Relaxed surfaces of Ta68S8Cs (Cmmm)

Miller indices refer to the conventional cell with roughly a = 13.2 Å, b = 6.6 Å, c = 34.2 Å. A slab's termination, or an adsorbate's site, needn't be the most stable one. Unless it was free, the lattice is the bulk crystal's, which may come from another functional.

A (001) slab (2 Cs, 16 S and 136 Ta atoms), relaxed in r2SCAN:
154
Lattice="7.3928 0 0 1.4871 11.8221 0 0 0 50.6253" pbc="T T F"
Cs 0 0 8.5
S 5.18 0.734 11.056
S 0.738 2.211 11.055
S 3.697 3.691 11.054
S 6.659 5.168 11.052
S 2.221 6.654 11.052
S 5.182 8.131 11.054
S 8.142 9.611 11.055
S 3.7 11.088 11.056
Ta 2.957 1.482 12.112
Ta 5.916 2.96 12.111
Ta 1.485 4.439 12.101
Ta 4.44 5.911 12.104
Ta 7.395 7.383 12.101
Ta 2.964 8.862 12.111
Ta 5.923 10.34 12.112
Ta 0 0 12.18
Ta 5.169 0.743 13.786
Ta 0.744 2.226 13.784
Ta 3.701 3.698 13.777
Ta 6.656 5.175 13.775
Ta 2.224 6.648 13.775
Ta 5.179 8.124 13.777
Ta 8.136 9.596 13.784
Ta 3.711 11.079 13.786
Ta 0 0 15.379
Ta 2.959 1.48 15.38
Ta 5.916 2.959 15.381
Ta 1.483 4.435 15.376
Ta 4.44 5.911 15.379
Ta 7.397 7.387 15.376
Ta 2.964 8.863 15.381
Ta 5.921 10.342 15.38
Ta 5.177 0.74 17.058
Ta 0.741 2.218 17.058
Ta 3.7 3.696 17.059
Ta 6.657 5.172 17.059
Ta 2.223 6.65 17.059
Ta 5.18 8.126 17.059
Ta 8.139 9.604 17.058
Ta 3.703 11.083 17.058
Ta 0 0 18.706
Ta 2.958 1.478 18.708
Ta 5.917 2.956 18.708
Ta 1.482 4.433 18.708
Ta 4.44 5.911 18.709
Ta 7.398 7.389 18.708
Ta 2.963 8.866 18.708
Ta 5.922 10.344 18.708
Ta 5.176 0.739 20.346
Ta 0.741 2.216 20.346
Ta 3.699 3.694 20.347
Ta 6.657 5.173 20.347
Ta 2.223 6.649 20.347
Ta 5.181 8.128 20.347
Ta 8.139 9.606 20.346
Ta 3.704 11.084 20.346
Ta 0 0 22.006
Ta 2.958 1.478 22.005
Ta 5.917 2.955 22.006
Ta 1.481 4.433 22.006
Ta 4.44 5.911 22.006
Ta 7.398 7.389 22.006
Ta 2.963 8.867 22.006
Ta 5.922 10.344 22.005
Ta 5.175 0.739 23.658
Ta 0.741 2.216 23.658
Ta 3.699 3.694 23.658
Ta 6.657 5.172 23.658
Ta 2.223 6.65 23.658
Ta 5.181 8.128 23.658
Ta 8.139 9.606 23.658
Ta 3.704 11.083 23.658
Ta 0 0 25.313
Ta 2.958 1.478 25.313
Ta 5.916 2.956 25.313
Ta 1.482 4.433 25.312
Ta 4.44 5.911 25.312
Ta 7.398 7.389 25.312
Ta 2.964 8.867 25.313
Ta 5.922 10.344 25.313
Ta 5.175 0.739 26.967
Ta 0.741 2.217 26.968
Ta 3.699 3.695 26.967
Ta 6.657 5.172 26.967
Ta 2.223 6.65 26.967
Ta 5.181 8.127 26.967
Ta 8.139 9.605 26.968
Ta 3.704 11.083 26.967
Ta 0 0 28.619
Ta 2.959 1.478 28.619
Ta 5.916 2.956 28.62
Ta 1.482 4.433 28.62
Ta 4.44 5.911 28.619
Ta 7.398 7.389 28.62
Ta 2.964 8.866 28.62
Ta 5.921 10.344 28.619
Ta 5.175 0.738 30.278
Ta 0.741 2.217 30.278
Ta 3.699 3.695 30.279
Ta 6.657 5.173 30.279
Ta 2.223 6.65 30.279
Ta 5.181 8.127 30.279
Ta 8.139 9.606 30.278
Ta 3.704 11.084 30.278
Ta 0 0 31.916
Ta 2.958 1.478 31.917
Ta 5.916 2.955 31.918
Ta 1.482 4.433 31.917
Ta 4.44 5.911 31.919
Ta 7.398 7.389 31.917
Ta 2.964 8.867 31.918
Ta 5.922 10.344 31.917
Ta 5.176 0.739 33.566
Ta 0.74 2.215 33.566
Ta 3.699 3.693 33.567
Ta 6.656 5.171 33.567
Ta 2.224 6.651 33.567
Ta 5.181 8.129 33.567
Ta 8.14 9.607 33.566
Ta 3.704 11.083 33.566
Ta 0 0 35.247
Ta 2.957 1.476 35.249
Ta 5.917 2.952 35.245
Ta 1.481 4.431 35.245
Ta 4.44 5.911 35.247
Ta 7.399 7.391 35.245
Ta 2.963 8.87 35.245
Ta 5.923 10.346 35.249
Ta 0.739 2.213 36.849
Ta 3.696 3.685 36.841
Ta 6.664 5.168 36.839
Ta 2.216 6.654 36.839
Ta 5.184 8.137 36.841
Ta 8.14 9.609 36.849
Ta 5.176 0.736 36.85
Ta 3.703 11.086 36.85
Ta 4.44 5.911 38.446
Ta 0 0 38.522
Ta 2.955 1.472 38.525
Ta 5.917 2.951 38.514
Ta 1.483 4.429 38.514
Ta 7.397 7.393 38.514
Ta 2.963 8.871 38.514
Ta 5.925 10.35 38.525
S 5.174 0.743 39.573
S 0.743 2.22 39.572
S 3.702 3.7 39.571
S 6.653 5.177 39.569
S 2.227 6.645 39.569
S 5.178 8.122 39.571
S 8.137 9.602 39.572
S 3.706 11.079 39.573
Cs 4.44 5.911 42.125

A (001) slab (1 Cs, 8 S and 68 Ta atoms), relaxed in r2SCAN with the first 56 atoms held:
77
Lattice="6.6076 0 0 3.3038 6.6135 0 0 0 47.766" pbc="T T F"
Ta 1.654 1.656 13.777
Ta 4.954 1.656 13.777
Ta 4.958 4.958 13.777
Ta 8.257 4.958 13.777
Ta 0 0 15.375
Ta 3.304 0 15.377
Ta 3.304 3.306 15.373
Ta 6.608 3.307 15.373
Ta 1.652 1.653 17.056
Ta 4.956 1.653 17.056
Ta 4.955 4.961 17.056
Ta 8.26 4.961 17.056
Ta 0 0 18.707
Ta 3.304 0 18.707
Ta 3.304 3.307 18.708
Ta 6.608 3.306 18.708
Ta 1.652 1.654 20.343
Ta 4.956 1.654 20.343
Ta 4.956 4.96 20.343
Ta 8.26 4.96 20.343
Ta 0 0 22.003
Ta 3.304 0 22.003
Ta 3.304 3.307 22.003
Ta 6.608 3.306 22.003
Ta 1.652 1.653 23.655
Ta 4.956 1.653 23.655
Ta 4.956 4.96 23.655
Ta 8.259 4.96 23.655
Ta 0 0 25.313
Ta 3.304 0 25.313
Ta 3.304 3.306 25.313
Ta 6.608 3.307 25.313
Ta 1.652 1.653 26.97
Ta 4.956 1.653 26.97
Ta 4.956 4.96 26.97
Ta 8.259 4.96 26.97
Ta 0 0 28.622
Ta 3.304 0 28.622
Ta 3.304 3.307 28.622
Ta 6.608 3.306 28.622
Ta 1.652 1.654 30.282
Ta 4.956 1.654 30.282
Ta 4.956 4.96 30.282
Ta 8.26 4.96 30.282
Ta 0 0 31.918
Ta 3.304 0 31.918
Ta 3.304 3.307 31.918
Ta 6.608 3.306 31.918
Ta 1.652 1.653 33.569
Ta 4.956 1.653 33.569
Ta 4.955 4.961 33.569
Ta 8.26 4.961 33.569
Ta 3.304 0 35.248
Ta 0 0 35.251
Ta 3.304 3.306 35.252
Ta 6.608 3.307 35.252
Cs 0 0 8.44
S 1.65 1.651 11.043
S 4.958 1.651 11.043
S 4.954 4.962 11.043
S 8.261 4.962 11.043
Ta 3.304 0 12.111
Ta 3.304 3.309 12.1
Ta 6.608 3.305 12.1
Ta 0 0 12.166
Ta 1.652 1.653 36.851
Ta 4.956 1.653 36.851
Ta 4.956 4.96 36.851
Ta 8.259 4.96 36.851
Ta 0 0 38.528
Ta 3.304 0 38.528
Ta 3.304 3.306 38.527
Ta 6.608 3.307 38.527
S 1.652 1.653 39.566
S 4.956 1.653 39.566
S 4.955 4.96 39.566
S 8.26 4.96 39.566

A (310) slab (3 Cs, 24 S and 204 Ta atoms), relaxed in r2SCAN with the first 96 atoms held:
231
Lattice="11.9153 0 0 0 34.2453 0 0 0 26.9283" pbc="T T F"
Ta 4.583 0 11.402
Ta 4.584 3.309 11.403
Ta 4.584 6.605 11.403
Ta 4.583 9.939 11.402
Ta 4.584 13.21 11.403
Ta 4.584 21.035 11.403
Ta 4.583 24.306 11.402
Ta 4.584 27.64 11.403
Ta 4.584 30.936 11.403
Ta 6.875 1.658 11.861
Ta 6.875 4.97 11.861
Ta 6.875 8.256 11.861
Ta 6.876 11.535 11.858
S 6.875 14.263 11.864
S 6.875 19.982 11.864
Ta 6.876 22.71 11.858
Ta 6.875 25.989 11.861
Ta 6.875 29.276 11.861
Ta 6.875 32.588 11.861
Ta 9.167 0 12.319
Ta 9.167 3.309 12.319
Ta 9.167 6.606 12.319
Ta 9.167 9.936 12.319
Ta 9.167 13.204 12.319
Ta 9.167 21.041 12.319
Ta 9.167 24.31 12.319
Ta 9.167 27.64 12.319
Ta 9.167 30.936 12.319
Ta 11.459 1.658 12.778
Ta 11.459 4.97 12.778
Ta 11.459 8.256 12.777
Ta 11.459 11.535 12.781
S 11.459 14.263 12.775
S 11.459 19.982 12.775
Ta 11.459 22.71 12.781
Ta 11.459 25.989 12.777
Ta 11.459 29.276 12.778
Ta 11.459 32.588 12.778
Ta 1.836 0 13.236
Ta 1.835 3.309 13.236
Ta 1.835 6.605 13.236
Ta 1.836 9.939 13.237
Ta 1.835 13.21 13.235
Ta 1.835 21.035 13.235
Ta 1.836 24.306 13.237
Ta 1.835 27.64 13.236
Ta 1.835 30.936 13.236
Ta 4.127 1.658 13.695
Ta 4.127 4.97 13.694
Ta 4.128 8.256 13.695
Ta 4.124 11.535 13.694
S 4.13 14.263 13.695
S 4.13 19.982 13.695
Ta 4.124 22.71 13.694
Ta 4.128 25.989 13.695
Ta 4.127 29.276 13.694
Ta 4.127 32.588 13.695
Ta 6.419 0 14.153
Ta 6.419 3.309 14.153
Ta 6.419 6.606 14.153
Ta 6.419 9.938 14.153
Ta 6.419 13.173 14.153
Cs 6.419 17.123 14.153
Ta 6.419 21.072 14.153
Ta 6.419 24.307 14.153
Ta 6.419 27.64 14.153
Ta 6.419 30.936 14.153
Ta 8.711 1.658 14.611
Ta 8.711 4.97 14.612
Ta 8.71 8.256 14.611
Ta 8.714 11.535 14.612
S 8.708 14.263 14.611
S 8.708 19.982 14.611
Ta 8.714 22.71 14.612
Ta 8.71 25.989 14.611
Ta 8.711 29.276 14.612
Ta 8.711 32.588 14.611
Ta 11.002 0 15.07
Ta 11.003 3.309 15.07
Ta 11.003 6.605 15.07
Ta 11.002 9.939 15.069
Ta 11.003 13.21 15.071
Ta 11.003 21.035 15.071
Ta 11.002 24.306 15.069
Ta 11.003 27.64 15.07
Ta 11.003 30.936 15.07
Ta 1.379 1.658 15.528
Ta 1.379 4.97 15.528
Ta 1.379 8.256 15.529
Ta 1.379 11.535 15.525
S 1.379 14.263 15.531
S 1.379 19.982 15.531
Ta 1.379 22.71 15.525
Ta 1.379 25.989 15.529
Ta 1.379 29.276 15.528
Ta 1.379 32.588 15.528
S 0.62 13.672 7.974
S 0.62 20.574 7.974
Ta 0.332 11.276 8.377
Ta 0.332 22.969 8.377
Ta 0.568 1.645 8.462
Ta 0.581 4.94 8.458
Ta 0.457 8.173 8.476
Ta 0.457 26.072 8.476
Ta 0.581 29.305 8.458
Ta 0.568 32.601 8.462
Ta 2.768 3.285 8.75
Ta 2.742 6.6 8.743
Ta 2.688 9.853 8.735
Ta 2.688 24.392 8.735
Ta 2.742 27.645 8.743
Ta 2.768 30.961 8.75
Ta 2.766 0 8.756
Ta 2.797 12.923 8.814
Ta 2.797 21.322 8.814
S 5.089 13.82 8.854
S 5.089 20.425 8.854
Ta 5.048 11.3 9.057
Cs 11.835 17.123 9.134
Ta 5.048 22.945 9.057
Ta 5.042 1.662 9.215
Ta 5.036 4.958 9.209
Ta 5.024 8.192 9.211
Ta 5.024 26.054 9.211
Ta 5.036 29.287 9.209
Ta 5.042 32.583 9.215
Ta 7.287 0 9.646
Ta 7.278 3.297 9.635
Ta 7.275 6.604 9.618
Ta 7.294 9.891 9.606
Ta 7.294 24.355 9.606
Ta 7.275 27.641 9.618
Ta 7.278 30.948 9.635
Ta 7.261 12.971 9.699
Ta 7.261 21.275 9.699
Ta 9.671 11.35 9.935
S 9.56 13.928 9.9
S 9.56 20.318 9.9
Ta 9.671 22.896 9.935
Ta 9.542 1.661 10.045
Ta 9.513 4.957 10.048
Ta 9.568 8.213 10.024
Ta 9.568 26.032 10.024
Ta 9.513 29.288 10.048
Ta 9.542 32.584 10.045
Ta 11.863 13.109 10.42
Ta 11.863 21.137 10.42
Ta 11.894 0 10.488
Ta 11.894 3.294 10.485
Ta 11.899 6.558 10.52
Ta 11.899 27.687 10.52
Ta 11.894 30.951 10.485
Ta 11.899 9.821 10.579
Ta 11.899 24.424 10.579
S 2.291 14.214 10.932
S 2.291 20.031 10.932
Ta 2.281 1.65 10.957
Ta 2.288 4.946 10.95
Ta 2.298 8.235 10.953
Ta 2.279 11.484 10.958
Ta 2.279 22.761 10.958
Ta 2.298 26.01 10.953
Ta 2.288 29.3 10.95
Ta 2.281 32.596 10.957
Ta 3.664 9.856 15.942
Ta 3.664 24.39 15.942
Ta 3.68 0 15.977
Ta 3.68 3.296 15.979
Ta 3.676 6.579 15.967
Ta 3.675 13.194 16.015
Ta 3.675 21.051 16.015
Ta 3.676 27.667 15.967
Ta 3.68 30.949 15.979
Ta 5.983 1.644 16.438
Ta 5.992 4.939 16.435
Ta 5.974 8.211 16.412
Ta 5.953 11.394 16.386
Ta 5.953 22.852 16.386
Ta 5.974 26.035 16.412
Ta 5.992 29.307 16.435
Ta 5.983 32.601 16.438
S 6.002 14.085 16.5
S 6.002 20.16 16.5
Ta 8.277 12.98 16.826
Ta 8.277 21.266 16.826
Ta 8.341 0 16.882
Ta 8.339 3.291 16.881
Ta 8.338 6.607 16.887
Ta 8.29 9.901 16.928
Ta 8.29 24.344 16.928
Ta 8.338 27.639 16.887
Ta 8.339 30.955 16.881
Ta 10.593 1.66 17.295
Ta 10.604 4.96 17.295
Ta 10.588 8.219 17.312
Ta 10.588 26.026 17.312
Ta 10.604 29.286 17.295
Ta 10.593 32.586 17.295
Ta 10.556 11.34 17.413
Ta 10.556 22.905 17.413
S 10.528 13.874 17.579
S 10.528 20.371 17.579
Ta 0.919 0 17.711
Ta 0.926 3.29 17.715
Ta 0.926 6.591 17.73
Ta 0.923 9.878 17.735
Ta 0.959 12.957 17.689
Ta 0.959 21.288 17.689
Ta 0.923 24.368 17.735
Ta 0.926 27.654 17.73
Ta 0.926 30.955 17.715
Cs 0.951 17.123 17.782
Ta 3.196 1.643 18.181
Ta 3.198 4.944 18.18
Ta 3.206 8.166 18.192
Ta 3.206 26.08 18.192
Ta 3.198 29.302 18.18
Ta 3.196 32.602 18.181
Ta 3.237 11.272 18.26
Ta 3.237 22.973 18.26
Ta 5.402 0 18.471
Ta 5.396 3.277 18.462
Ta 5.42 6.551 18.465
Ta 5.507 9.77 18.541
Ta 5.482 12.644 18.538
S 3.169 13.833 18.502
S 3.169 20.412 18.502
Ta 5.482 21.601 18.538
Ta 5.507 24.476 18.541
Ta 5.42 27.694 18.465
Ta 5.396 30.968 18.462

A (310) slab (3 Cs, 24 S and 204 Ta atoms), relaxed in r2SCAN with the first 96 atoms held:
231
Lattice="11.9153 0 0 0 34.2453 0 0 0 26.9254" pbc="T T F"
Ta 7.332 0 11.4
Ta 7.332 3.309 11.4
Ta 7.331 6.605 11.4
Ta 7.332 9.939 11.4
Ta 7.331 13.21 11.399
Ta 7.331 21.035 11.399
Ta 7.332 24.306 11.4
Ta 7.331 27.64 11.4
Ta 7.332 30.936 11.4
Ta 9.623 1.658 11.858
Ta 9.623 4.97 11.858
Ta 9.624 8.256 11.859
Ta 9.62 11.535 11.858
S 9.626 14.263 11.859
S 9.626 19.982 11.859
Ta 9.62 22.71 11.858
Ta 9.624 25.989 11.859
Ta 9.623 29.276 11.858
Ta 9.623 32.588 11.858
Ta 0 0 12.317
Ta 0 3.309 12.317
Ta 0 6.606 12.317
Ta 0 9.938 12.317
Ta 0 13.173 12.317
Cs 0 17.123 12.317
Ta 0 21.072 12.317
Ta 0 24.307 12.317
Ta 0 27.64 12.317
Ta 0 30.936 12.317
Ta 2.292 1.658 12.775
Ta 2.292 4.97 12.775
Ta 2.291 8.256 12.775
Ta 2.295 11.535 12.776
S 2.289 14.263 12.774
S 2.289 19.982 12.774
Ta 2.295 22.71 12.776
Ta 2.291 25.989 12.775
Ta 2.292 29.276 12.775
Ta 2.292 32.588 12.775
Ta 4.583 0 13.233
Ta 4.584 3.309 13.234
Ta 4.584 6.605 13.234
Ta 4.583 9.939 13.233
Ta 4.584 13.21 13.235
Ta 4.584 21.035 13.235
Ta 4.583 24.306 13.233
Ta 4.584 27.64 13.234
Ta 4.584 30.936 13.234
Ta 6.875 1.658 13.692
Ta 6.875 4.97 13.692
Ta 6.875 8.256 13.693
Ta 6.876 11.535 13.689
S 6.875 14.263 13.695
S 6.875 19.982 13.695
Ta 6.876 22.71 13.689
Ta 6.875 25.989 13.693
Ta 6.875 29.276 13.692
Ta 6.875 32.588 13.692
Ta 9.167 0 14.151
Ta 9.167 3.309 14.151
Ta 9.167 6.606 14.151
Ta 9.167 9.936 14.151
Ta 9.167 13.204 14.151
Ta 9.167 21.041 14.151
Ta 9.167 24.31 14.151
Ta 9.167 27.64 14.151
Ta 9.167 30.936 14.151
Ta 11.459 1.658 14.609
Ta 11.459 4.97 14.609
Ta 11.459 8.256 14.608
Ta 11.459 11.535 14.612
S 11.459 14.263 14.606
S 11.459 19.982 14.606
Ta 11.459 22.71 14.612
Ta 11.459 25.989 14.608
Ta 11.459 29.276 14.609
Ta 11.459 32.588 14.609
Ta 1.836 0 15.068
Ta 1.835 3.309 15.067
Ta 1.835 6.605 15.067
Ta 1.836 9.939 15.068
Ta 1.835 13.21 15.067
Ta 1.835 21.035 15.067
Ta 1.836 24.306 15.068
Ta 1.835 27.64 15.067
Ta 1.835 30.936 15.067
Ta 4.127 1.658 15.526
Ta 4.127 4.97 15.526
Ta 4.128 8.256 15.526
Ta 4.124 11.535 15.525
S 4.13 14.263 15.527
S 4.13 19.982 15.527
Ta 4.124 22.71 15.525
Ta 4.128 25.989 15.526
Ta 4.127 29.276 15.526
Ta 4.127 32.588 15.526
S 3.382 13.679 7.961
S 3.382 20.566 7.961
Ta 3.069 11.281 8.372
Ta 3.069 22.964 8.372
Ta 3.318 1.645 8.459
Ta 3.329 4.939 8.455
Ta 3.201 8.174 8.474
Ta 3.201 26.071 8.474
Ta 3.329 29.306 8.455
Ta 3.318 32.6 8.459
Cs 4.58 17.123 8.586
Ta 5.516 3.285 8.747
Ta 5.489 6.602 8.739
Ta 5.436 9.854 8.734
Ta 5.436 24.391 8.734
Ta 5.489 27.643 8.739
Ta 5.516 30.96 8.747
Ta 5.514 0 8.753
Ta 5.547 12.899 8.809
Ta 5.547 21.346 8.809
S 7.829 13.833 8.856
S 7.829 20.412 8.856
Ta 7.803 11.301 9.055
Ta 7.803 22.945 9.055
Ta 7.79 1.662 9.213
Ta 7.783 4.958 9.206
Ta 7.772 8.191 9.207
Ta 7.772 26.054 9.207
Ta 7.783 29.287 9.206
Ta 7.79 32.583 9.213
Ta 10.035 0 9.643
Ta 10.026 3.297 9.632
Ta 10.022 6.604 9.615
Ta 10.041 9.889 9.601
Ta 10.041 24.356 9.601
Ta 10.022 27.641 9.615
Ta 10.026 30.948 9.632
Ta 10.006 12.969 9.697
Ta 10.006 21.276 9.697
Ta 0.505 11.35 9.925
S 0.387 13.93 9.906
S 0.387 20.316 9.906
Ta 0.505 22.895 9.925
Ta 0.375 1.661 10.043
Ta 0.346 4.957 10.045
Ta 0.402 8.215 10.02
Ta 0.402 26.031 10.02
Ta 0.346 29.288 10.045
Ta 0.375 32.585 10.043
Ta 2.699 13.12 10.404
Ta 2.699 21.126 10.404
Ta 2.728 0 10.485
Ta 2.727 3.294 10.483
Ta 2.731 6.558 10.517
Ta 2.731 27.687 10.517
Ta 2.727 30.951 10.483
Ta 2.732 9.821 10.575
Ta 2.732 24.424 10.575
Ta 5.036 4.946 10.947
Ta 5.045 8.235 10.949
S 5.044 14.215 10.925
S 5.044 20.03 10.925
Ta 5.045 26.01 10.949
Ta 5.036 29.299 10.947
Ta 5.029 1.65 10.955
Ta 5.024 11.483 10.958
Ta 5.024 22.762 10.958
Ta 5.029 32.596 10.955
Ta 6.411 9.856 15.939
Ta 6.411 24.39 15.939
Ta 6.429 0 15.975
Ta 6.428 3.296 15.977
Ta 6.423 6.578 15.964
Ta 6.425 13.169 15.996
Ta 6.425 21.077 15.996
Ta 6.423 27.667 15.964
Ta 6.428 30.949 15.977
Ta 8.731 1.644 16.435
Ta 8.74 4.938 16.433
Ta 8.722 8.209 16.408
Ta 8.703 11.391 16.376
Ta 8.703 22.855 16.376
Ta 8.722 26.036 16.408
Ta 8.74 29.307 16.433
Ta 8.731 32.601 16.435
S 8.74 14.086 16.507
S 8.74 20.159 16.507
Ta 11.023 12.981 16.827
Ta 11.023 21.264 16.827
Ta 11.089 0 16.88
Ta 11.087 3.291 16.879
Ta 11.086 6.606 16.885
Ta 11.036 9.899 16.924
Ta 11.036 24.347 16.924
Ta 11.086 27.639 16.885
Ta 11.087 30.954 16.879
Cs 6.197 17.123 16.979
Ta 1.426 1.66 17.293
Ta 1.436 4.96 17.293
Ta 1.424 8.217 17.309
Ta 1.424 26.029 17.309
Ta 1.436 29.286 17.293
Ta 1.426 32.585 17.293
Ta 1.39 11.332 17.416
Ta 1.39 22.913 17.416
S 1.35 13.846 17.579
S 1.35 20.399 17.579
Ta 3.667 0 17.709
Ta 3.674 3.29 17.712
Ta 3.676 6.589 17.727
Ta 3.674 9.876 17.735
Ta 3.701 12.975 17.684
Ta 3.701 21.27 17.684
Ta 3.674 24.37 17.735
Ta 3.676 27.657 17.727
Ta 3.674 30.955 17.712
Ta 5.944 1.642 18.179
Ta 5.946 4.943 18.178
Ta 5.952 8.165 18.19
Ta 5.952 26.081 18.19
Ta 5.946 29.303 18.178
Ta 5.944 32.603 18.179
Ta 5.983 11.271 18.256
Ta 5.983 22.975 18.256
Ta 8.15 0 18.469
Ta 8.144 3.277 18.46
Ta 8.168 6.549 18.463
Ta 8.258 9.761 18.537
Ta 8.252 12.621 18.535
S 5.934 13.824 18.49
S 5.934 20.421 18.49
Ta 8.252 21.624 18.535
Ta 8.258 24.485 18.537
Ta 8.168 27.697 18.463
Ta 8.144 30.968 18.46
